Relaxed structures from a DFT study of the aqueous cleavage of the Al-N bond of Al(OH)2(H2O)-NHAl(OH)2(H2O) (a cluster model of AlN) by HBr; 3 further explicit waters, its parts already together

They can include metastable forms and fragments. Learned potentials proposed many of the starting structures.

The reactants' complex (2 Al, 1 Br, 16 H, 1 N and 9 O atoms, singlet), relaxed in B3LYP-D4 in a continuum of water:
29
pbc="F F F"
O 1.989 0.78 1.174
Al 1.243 1.615 -0.217
O 1.313 0.698 -1.711
O 1.854 3.232 -0.452
N -0.617 1.556 0.246
Al -1.408 -0.11 0.797
O -2.444 -0.153 -0.829
O -0.209 -0.003 2.362
O -0.497 -1.641 0.287
Br -0.87 -3.491 -2.311
O -0.902 -0.235 -2.888
O -2.859 -0.285 1.756
O 2.015 -1.891 0.852
H 2.736 1.2 1.624
H 2.117 0.716 -2.247
H 2.002 3.788 0.325
H -0.783 -1.21 -2.927
H -1.153 1.954 -0.532
H -3.131 -0.834 -0.907
H -0.148 -0.773 2.95
H 0.483 -1.793 0.52
H -0.697 -2.17 -0.534
H 0.728 0.267 2.115
H -2.759 -0.302 2.716
H -0.051 0.111 -2.497
H -1.899 -0.165 -1.697
H -0.747 2.225 1.015
H 2.185 -0.916 0.944
H 2.51 -2.171 0.067

The products' complex (2 Al, 1 Br, 16 H, 1 N and 9 O atoms, singlet), relaxed in B3LYP-D4 in a continuum of water:
29
pbc="F F F"
O 1.588 -1.995 -1.015
Al -0.034 -1.879 -1.672
O -1.109 -1.899 -0.276
O -0.32 -3.085 -2.896
N -0.254 -0.118 -2.475
Al -0.846 1.859 0.671
O 0.96 1.655 0.362
O -1.326 2.604 2.182
O -1.016 0.106 1.326
Br -0.383 4.399 -0.359
O 2.28 -0.375 0.977
O -1.869 1.537 -0.727
O 0.673 -0.815 3.235
H -1.28 3.569 2.183
H -2.026 -2.174 -0.409
H 1.544 0.819 0.619
H -1.132 -3.043 -3.418
H 0.639 0.365 -2.619
H 1.501 2.401 0.061
H -0.708 -0.162 -3.393
H -0.451 -0.189 2.084
H -2.034 2.318 -1.273
H 2.329 -2.075 -1.631
H 1.829 -0.677 1.794
H 2.037 -1.033 0.263
H -1.067 -0.681 0.677
H -0.84 0.504 -1.877
H 0.454 -1.686 3.604
H 0.862 -0.252 4.003

An intermediate (2 Al, 1 Br, 16 H, 1 N and 9 O atoms, singlet), relaxed in B3LYP-D4 in a continuum of water:
29
pbc="F F F"
O 0.041 0.332 -2.348
Al 0.719 1.695 -1.431
O -0.542 2.768 -0.799
O 1.974 2.477 -2.356
N 1.264 0.792 0.15
Al -0.088 -0.112 1.291
O -1.357 -0.821 2.373
O -1.3 -0.4 -0.201
O -0.805 1.707 1.558
Br 1.574 0.015 3.311
O 1.159 -2.076 -1.745
O 0.71 -1.875 0.844
O -2.794 -2.398 0.808
H -0.972 -0.288 -1.133
H -0.528 3.713 -0.998
H 2.341 3.309 -2.029
H 2.1 -2.088 -1.977
H 1.74 1.467 0.757
H -1.05 -1.049 3.259
H -1.881 -1.197 -0.118
H -1.696 1.731 1.94
H -0.814 2.261 0.712
H -0.338 0.47 -3.227
H 0.931 -2.009 -0.132
H 0.816 -1.205 -2.074
H 1.503 -2.106 1.352
H 1.995 0.112 -0.08
H -2.399 -3.28 0.738
H -2.303 -1.946 1.553

A reactant or product on its own (1 Br, 7 H and 3 O atoms, singlet), relaxed in B3LYP-D4 in a continuum of water:
11
pbc="F F F"
Br -2.335 0.505 1.478
O 1.421 -0.13 -0.548
O -0.186 1.804 -0.622
O 0.182 -1.545 1.116
H 1.491 -0.572 -1.414
H 0.776 0.695 -0.653
H 0.937 -0.787 0.118
H -0.603 1.941 -1.489
H -0.916 1.494 -0.025
H -0.639 -1.011 1.276
H -0.127 -2.395 0.761

A reactant or product on its own (1 Al, 1 Br, 4 H and 3 O atoms, singlet), relaxed in B3LYP-D4 in a continuum of water:
9
pbc="F F F"
O 0.187 1.279 -1.343
Al 0.2 0.325 0.096
O 1.713 -0.372 0.553
O -0.848 -1.118 -0.48
Br -0.928 1.308 1.899
H 0.438 2.211 -1.296
H 1.842 -0.699 1.454
H -0.893 -1.949 0.027
H -1.711 -0.984 -0.912
